Relaxed surfaces of CaFe2Si2Al8 (Cmcm)

Miller indices refer to the conventional cell with roughly a = 9.0 Å, b = 10.2 Å, c = 8.9 Å. A slab's termination, or an adsorbate's site, needn't be the most stable one. Unless it was free, the lattice is the bulk crystal's, which may come from another functional.

A (100) slab (48 Al, 6 Ca, 12 Fe and 12 Si atoms), relaxed in r2SCAN with the first 26 atoms held:
78
Lattice="8.5878 0 0 0 9.942 0 0 0 27.2108" pbc="T T F"
Al 6.441 3.722 12.018
Al 2.147 6.22 12.018
Al 0 0 12.712
Al 4.294 0 12.712
Si 2.147 3.52 12.719
Si 6.441 6.422 12.719
Fe 0 2.485 12.938
Fe 4.294 2.485 12.938
Fe 0 7.456 12.938
Fe 4.294 7.456 12.938
Si 6.441 1.451 13.157
Al 0 4.971 13.164
Al 4.294 4.971 13.164
Si 2.147 8.491 13.157
Al 2.147 1.249 13.858
Al 6.441 8.692 13.858
Al 4.807 1.208 15.192
Al 8.075 1.208 15.192
Al 0.833 3.382 15.192
Al 3.46 3.382 15.192
Ca 6.441 3.728 15.192
Ca 2.147 6.214 15.192
Al 5.127 6.56 15.192
Al 7.754 6.56 15.192
Al 0.513 8.734 15.192
Al 3.781 8.734 15.192
Al 2.147 1.335 7.682
Al 6.441 8.607 7.682
Si 6.441 1.517 8.103
Al 0 4.971 8.149
Al 4.294 4.971 8.149
Si 2.147 8.425 8.103
Al 0 0 8.435
Al 4.294 0 8.435
Fe 0.042 2.486 8.56
Fe 4.251 2.486 8.56
Fe 4.336 7.456 8.56
Fe 8.545 7.456 8.56
Si 2.147 3.56 8.657
Si 6.441 6.382 8.657
Al 6.441 3.721 9.244
Al 2.147 6.221 9.244
Al 5.123 1.549 10.647
Al 7.759 1.549 10.647
Al 0.829 8.393 10.647
Al 3.465 8.393 10.647
Ca 2.147 1.24 10.741
Al 0.467 3.746 10.69
Al 3.827 3.746 10.69
Al 4.761 6.196 10.69
Al 8.12 6.196 10.69
Ca 6.441 8.702 10.741
Al 2.147 1.228 16.538
Al 6.441 8.714 16.538
Si 6.441 1.475 17.28
Al 0 4.971 17.255
Al 4.294 4.971 17.255
Si 2.147 8.467 17.28
Fe 0.012 2.479 17.385
Fe 4.282 2.479 17.385
Fe 4.306 7.463 17.385
Fe 8.576 7.463 17.385
Al 0 0 17.744
Al 4.294 0 17.744
Si 2.147 3.479 17.676
Si 6.441 6.463 17.676
Al 6.441 3.75 18.443
Al 2.147 6.192 18.443
Al 5.14 1.699 19.738
Al 7.741 1.699 19.738
Al 0.631 3.818 19.748
Al 3.663 3.818 19.748
Al 4.924 6.124 19.748
Al 7.957 6.124 19.748
Al 0.846 8.243 19.738
Al 3.448 8.243 19.738
Ca 2.147 1.182 19.809
Ca 6.441 8.76 19.809

A (001) slab (32 Al, 4 Ca, 8 Fe and 8 Si atoms), relaxed in r2SCAN with the first 26 atoms held:
52
Lattice="6.7109 0 0 -0.6533 6.6791 0 0 0 30.8822" pbc="T T F"
Al 0.524 5.611 11.804
Al 3.924 2.528 12.124
Fe 3.355 0 12.637
Al 1.363 1.502 12.637
Fe -0.327 3.34 12.637
Al 4.695 5.177 12.637
Al 2.134 4.151 13.15
Al 5.534 1.068 13.471
Al 3.058 1.512 14.784
Si 0.587 2.807 14.784
Al 4.851 3.489 14.784
Ca 0.267 5.844 14.784
Si 3.321 5.821 14.784
Al 5.534 1.068 16.098
Al 2.134 4.151 16.418
Fe 3.355 0 16.931
Al 1.363 1.502 16.931
Fe -0.327 3.34 16.931
Al 4.695 5.177 16.931
Al 3.924 2.528 17.444
Al 0.524 5.611 17.765
Ca 5.79 0.835 19.078
Si 2.736 0.858 19.078
Al 1.207 3.19 19.078
Si 5.47 3.872 19.078
Al 3 5.168 19.078
Al 5.587 1.019 7.598
Al 2.038 4.238 7.961
Al 1.443 1.602 8.132
Al 4.604 5.087 8.132
Fe 3.396 0.031 8.514
Fe 6.357 3.297 8.514
Al 3.94 2.513 8.765
Al 0.386 5.736 8.971
Si 2.711 0.848 10.488
Ca 5.799 0.827 10.521
Al 1.197 3.157 10.46
Si 5.478 3.898 10.488
Al 3.032 5.18 10.46
Al 0.545 5.592 20.43
Al 3.93 2.522 20.701
Fe 3.352 0.022 21.17
Al 1.313 1.494 21.221
Fe 6.362 3.341 21.17
Al 4.699 5.226 21.221
Al 2.137 4.148 21.825
Al 5.535 1.066 22.178
Al 3.042 1.563 23.255
Al 4.798 3.499 23.255
Si 0.554 2.698 23.442
Si 3.426 5.865 23.442
Ca 0.269 5.842 23.588

A (110) slab (32 Al, 4 Ca, 8 Fe and 8 Si atoms), relaxed in r2SCAN with the first 19 atoms held:
52
Lattice="6.7109 0 0 0 8.5878 0 0 0 27.3619" pbc="T T F"
Al 4.577 0.513 11.549
Al 4.577 3.781 11.549
Si 1.241 6.441 11.828
Al 1.86 2.147 12.212
Fe 0.327 0 12.361
Fe 0.327 4.294 12.361
Al 5.504 6.441 12.51
Si 6.124 2.147 12.894
Al 2.787 4.807 13.173
Al 2.787 8.075 13.173
Al 5.348 0 14.198
Al 3.653 2.147 14.189
Al 5.348 4.294 14.198
Al 1.177 0.833 14.633
Al 1.177 3.46 14.633
Si 3.975 6.441 14.843
Ca 0.92 6.441 14.866
Fe 3.355 0 15.701
Fe 3.355 4.294 15.701
Al 4.298 2.147 7.548
Al 6.028 0.065 7.55
Al 6.028 4.229 7.55
Al 1.927 0.846 7.852
Al 1.927 3.448 7.852
Ca 1.666 6.441 8.022
Si 4.828 6.441 8.239
Fe 4.023 0.008 9.107
Fe 4.023 4.286 9.107
Si 3.334 2.147 9.867
Ca 6.485 2.147 9.873
Al 6.195 5.119 10.098
Al 6.195 7.763 10.098
Al 2.008 4.307 10.486
Al 3.708 6.441 10.513
Al 2.008 8.574 10.486
Ca 5.796 2.147 16.514
Si 2.827 2.147 16.634
Al 5.472 5.107 16.807
Al 5.472 7.775 16.807
Al 1.384 0 17.16
Al 1.384 4.294 17.16
Al 3.044 6.441 17.235
Si 0.436 6.441 18.411
Al 3.992 0.518 18.505
Al 3.992 3.775 18.505
Al 1.345 2.147 18.828
Fe 6.448 0.058 18.887
Fe 6.448 4.236 18.887
Al 4.805 6.441 19.308
Si 5.751 2.147 19.552
Al 2.005 5.017 19.805
Al 2.005 7.865 19.805

A (010) slab (48 Al, 6 Ca, 12 Fe and 12 Si atoms), relaxed in r2SCAN:
78
Lattice="8.5878 0 0 0 9.0169 0 0 0 29.9329" pbc="T T F"
Al 4.351 2.073 7.533
Al 8.531 6.944 7.533
Ca 2.147 0 8.462
Al 2.17 3.168 8.727
Al 4.718 4.538 8.669
Al 8.163 4.479 8.669
Al 2.124 5.849 8.727
Al 7.732 0.104 8.82
Al 5.15 8.913 8.82
Si 6.395 2.54 8.938
Si 6.487 6.477 8.938
Fe 0.005 2.253 9.971
Fe 4.289 6.764 9.971
Fe 4.312 2.301 10.181
Fe 8.57 6.716 10.181
Al 0.838 4.514 10.887
Al 3.456 4.503 10.887
Si 2.154 1.98 10.952
Si 2.14 7.037 10.952
Al 3.917 0.01 11.126
Al 0.376 9.007 11.126
Al 6.425 1.357 11.154
Ca 6.441 4.508 11.25
Al 6.457 7.66 11.154
Al 0.022 2.448 12.439
Al 4.272 6.569 12.439
Al 4.302 2.468 12.508
Al 8.579 6.549 12.508
Al 8.077 0.014 13.661
Al 2.136 1.332 13.723
Ca 2.147 4.508 13.725
Al 2.158 7.685 13.723
Al 4.805 9.003 13.661
Si 6.454 2.043 13.938
Si 6.428 6.974 13.938
Al 5.126 4.53 14.085
Al 7.756 4.487 14.085
Fe 0 2.254 14.966
Fe 4.294 2.254 14.966
Fe 0 6.763 14.966
Fe 4.294 6.763 14.966
Al 0.832 0.021 15.848
Al 3.462 8.996 15.848
Si 2.134 2.465 15.995
Si 2.16 6.552 15.995
Ca 6.441 0 16.208
Al 6.452 3.177 16.21
Al 6.43 5.84 16.21
Al 0.511 4.494 16.272
Al 3.783 4.523 16.272
Al 4.285 2.041 17.425
Al 0.009 6.976 17.425
Al 8.566 2.061 17.494
Al 4.316 6.956 17.494
Ca 2.147 0 18.683
Al 2.163 3.151 18.779
Al 4.67 4.498 18.807
Al 8.211 4.519 18.807
Al 2.131 5.866 18.779
Al 5.131 0.005 19.046
Si 6.434 2.529 18.981
Si 6.448 6.488 18.981
Al 7.75 9.012 19.046
Fe 4.276 2.208 19.752
Fe 0.018 6.809 19.752
Fe 8.583 2.255 19.962
Fe 4.298 6.762 19.962
Si 2.193 1.968 20.995
Si 2.101 7.049 20.995
Al 0.856 4.404 21.113
Al 3.438 4.613 21.113
Al 6.418 1.34 21.206
Al 6.463 7.677 21.206
Al 0.425 0.029 21.264
Al 3.869 8.988 21.264
Ca 6.441 4.508 21.471
Al 4.237 2.435 22.4
Al 0.057 6.582 22.4

A (100) slab (96 Al, 12 Ca, 24 Fe and 24 Si atoms), relaxed in r2SCAN:
156
Lattice="8.5878 0 0 0 19.8839 0 0 0 28.5454" pbc="T T F"
Al 5.159 11.586 7.507
Al 7.723 11.586 7.507
Al 0.631 13.722 7.501
Al 3.663 13.722 7.501
Al 4.92 16.082 7.491
Al 7.962 16.082 7.491
Al 0.864 18.222 7.481
Al 3.43 18.222 7.481
Ca 6.441 18.837 7.549
Ca 2.147 10.967 7.58
Al 6.441 13.672 8.78
Al 2.147 16.138 8.761
Al 6.441 3.67 8.988
Al 2.147 6.284 9.014
Al 0.062 0.047 9.42
Al 4.232 0.047 9.42
Si 2.147 3.504 9.439
Si 6.441 6.449 9.456
Al 4.356 9.896 9.456
Al 8.525 9.896 9.456
Si 2.147 13.396 9.569
Si 6.441 16.421 9.553
Al 4.295 4.976 9.763
Al 8.587 4.976 9.763
Fe 4.307 17.385 9.847
Fe 8.574 17.385 9.847
Si 6.441 1.421 9.92
Fe 4.335 2.499 9.858
Fe 8.547 2.499 9.858
Fe 0.04 7.451 9.885
Fe 4.254 7.451 9.885
Fe 0.014 12.433 9.868
Fe 4.28 12.433 9.868
Si 2.147 18.393 9.942
Si 2.147 8.527 9.957
Si 6.441 11.428 9.979
Al 4.295 14.908 9.981
Al 8.586 14.908 9.981
Al 2.147 1.277 10.556
Al 6.441 8.668 10.586
Al 2.147 11.151 10.708
Al 6.441 18.674 10.679
Al 4.776 1.225 11.981
Al 8.106 1.225 11.981
Al 0.821 3.429 11.962
Al 3.473 3.429 11.962
Al 5.113 6.517 11.982
Al 7.769 6.517 11.982
Al 0.483 8.722 12.021
Al 3.811 8.722 12.021
Al 4.803 11.148 12.025
Al 8.078 11.148 12.025
Ca 6.441 13.68 12.044
Ca 2.147 16.143 12.008
Al 5.127 16.505 12.042
Al 7.755 16.505 12.042
Al 0.501 18.676 11.985
Al 3.793 18.676 11.985
Ca 6.441 3.735 12.051
Ca 2.147 6.213 12.087
Al 0.832 13.318 12.06
Al 3.462 13.318 12.06
Al 2.147 1.244 13.285
Al 6.441 8.7 13.308
Al 2.147 11.194 13.372
Al 6.441 18.629 13.352
Si 6.441 1.455 14.02
Al 0.008 4.971 14.042
Al 4.286 4.971 14.042
Si 2.147 18.422 14.03
Si 2.147 8.488 14.101
Si 6.441 11.406 14.109
Al 4.302 14.913 14.08
Al 8.58 14.913 14.08
Fe 0.005 2.482 14.245
Fe 4.289 2.482 14.245
Fe 0 7.456 14.273
Fe 4.294 7.456 14.273
Fe 4.299 12.431 14.3
Fe 8.583 12.431 14.3
Fe 0 17.398 14.273
Fe 4.294 17.398 14.273
Si 2.147 3.507 14.436
Si 6.441 6.425 14.444
Al 0.008 0 14.465
Al 4.286 0 14.465
Al 4.302 9.942 14.503
Al 8.58 9.942 14.503
Si 2.147 13.458 14.526
Si 6.441 16.375 14.515
Al 6.441 3.719 15.173
Al 2.147 6.213 15.238
Al 2.147 16.168 15.194
Al 6.441 13.669 15.261
Ca 2.147 1.233 16.501
Al 5.126 1.595 16.485
Al 7.756 1.595 16.485
Al 0.51 3.765 16.52
Al 3.784 3.765 16.52
Al 4.777 6.191 16.524
Al 8.104 6.191 16.524
Ca 6.441 8.7 16.458
Ca 2.147 11.178 16.495
Al 0.833 18.292 16.504
Al 3.461 18.292 16.504
Ca 6.441 18.654 16.537
Al 0.819 8.396 16.563
Al 3.475 8.396 16.563
Al 5.115 11.484 16.584
Al 7.767 11.484 16.584
Al 0.482 13.688 16.564
Al 3.812 13.688 16.564
Al 4.794 16.121 16.56
Al 8.087 16.121 16.56
Al 6.441 3.762 17.837
Al 2.147 16.122 17.866
Al 2.147 6.245 17.96
Al 6.441 13.636 17.989
Al 0.001 0.005 18.565
Al 4.292 0.005 18.565
Si 2.147 3.485 18.566
Si 6.441 6.386 18.588
Si 2.147 13.492 18.625
Si 6.441 16.404 18.603
Fe 4.308 2.48 18.678
Fe 8.574 2.48 18.678
Fe 4.334 7.462 18.661
Fe 8.548 7.462 18.661
Fe 0.041 12.414 18.687
Fe 4.253 12.414 18.687
Fe 0.013 17.412 18.699
Fe 4.28 17.412 18.699
Al 0.001 9.937 18.783
Al 4.293 9.937 18.783
Si 6.441 1.517 18.977
Si 2.147 18.375 18.993
Al 0.063 5.017 19.09
Al 4.231 5.017 19.09
Si 2.147 8.464 19.09
Si 6.441 11.409 19.106
Al 4.356 14.866 19.126
Al 8.525 14.866 19.126
Al 6.441 8.629 19.531
Al 2.147 11.243 19.557
Al 2.147 1.241 19.765
Al 6.441 18.659 19.784
Al 4.925 1.191 21.045
Al 7.957 1.191 21.045
Al 0.865 3.326 21.039
Al 3.429 3.326 21.039
Ca 6.441 3.946 20.965
Ca 2.147 15.96 20.996
Al 5.158 16.575 21.064
Al 7.724 16.575 21.064
Al 0.626 18.715 21.055
Al 3.668 18.715 21.055

A (001) slab (64 Al, 8 Ca, 16 Fe and 16 Si atoms), relaxed in r2SCAN:
104
Lattice="6.7109 0 0 1.3067 13.3581 0 0 0 32.1957" pbc="T T F"
Ca 1.672 7.585 7.31
Si 4.921 7.454 7.488
Si 1.822 10.671 7.518
Al 6.114 9.832 7.682
Al 4.292 11.745 7.799
Al 6.232 5.599 8.683
Al 6.834 12.316 8.751
Al 3.468 9.23 9.147
Al 2.67 2.464 9.185
Al 5.225 1.605 9.376
Al 2.063 5.098 9.432
Fe 4.025 6.717 9.719
Al 6.067 8.113 9.678
Al 2.581 11.874 9.72
Fe 4.664 13.311 9.719
Fe 6.99 3.394 9.785
Fe 7.667 10.022 9.798
Al 4.595 4.187 10.035
Al 5.264 10.831 10.238
Al 1.009 1.04 10.288
Al 1.865 7.715 10.429
Al 3.667 1.53 11.726
Al 1.844 3.515 11.738
Si 6.104 2.811 11.767
Si 3.405 5.799 11.77
Ca 6.47 5.832 11.787
Al 4.322 8.166 11.797
Si 6.8 9.486 11.847
Al 2.522 10.156 11.812
Si 4.052 12.537 11.797
Ca 7.088 12.559 11.8
Al 1.174 1.084 13.042
Al 1.853 7.739 13.094
Al 4.58 4.161 13.441
Al 5.221 10.833 13.439
Fe 3.347 0 13.949
Al 5.337 1.518 13.909
Fe 0.333 3.34 13.944
Al 2.034 5.169 13.919
Al 6.001 8.182 13.943
Al 2.668 11.862 13.943
Fe 4.014 6.68 13.98
Fe 0.983 10.018 13.98
Al 2.778 2.519 14.413
Al 3.44 9.2 14.448
Al 6.195 5.61 14.781
Al 6.833 12.292 14.785
Ca 0.916 0.832 16.084
Si 3.967 0.863 16.084
Al 5.512 3.183 16.085
Si 1.248 3.86 16.085
Al 3.708 5.173 16.09
Ca 1.569 7.511 16.112
Si 4.62 7.542 16.112
Al 6.165 9.862 16.111
Si 1.902 10.539 16.111
Al 4.361 11.852 16.106
Al 6.18 5.613 17.41
Al 6.848 12.289 17.415
Al 2.787 2.521 17.748
Al 3.432 9.198 17.782
Fe 3.361 0.001 18.216
Fe 0.33 3.339 18.216
Fe 4.001 6.679 18.247
Al 5.348 1.503 18.253
Al 2.014 5.183 18.253
Al 5.991 8.197 18.287
Fe 0.986 10.019 18.252
Al 2.688 11.848 18.277
Al 4.568 4.154 18.756
Al 5.233 10.84 18.754
Al 1.2 1.06 19.102
Al 1.827 7.763 19.154
Si 6.147 2.807 20.348
Al 3.669 1.487 20.399
Al 1.868 3.477 20.384
Si 3.398 5.858 20.399
Ca 6.434 5.88 20.396
Si 6.757 9.49 20.429
Si 4.059 12.478 20.426
Ca 7.123 12.511 20.409
Al 4.32 8.209 20.47
Al 2.498 10.194 20.458
Al 1.212 1.036 21.766
Al 1.662 7.719 21.908
Al 4.61 4.152 21.958
Al 5.248 10.866 22.161
Fe 7.014 3.343 22.397
Fe 7.644 10.073 22.41
Fe 3.372 0.038 22.477
Al 5.414 1.434 22.518
Al 1.928 5.195 22.476
Fe 4.011 6.632 22.476
Al 5.878 8.284 22.819
Al 2.717 11.777 22.764
Al 2.815 2.551 23.049
Al 3.323 9.144 23.011
Al 6.181 5.637 23.445
Al 6.886 12.278 23.513
Al 3.639 5.065 24.397
Al 5.461 3.153 24.514
Si 4.267 0.775 24.707
Si 1.169 3.992 24.677
Ca 1.018 0.906 24.886
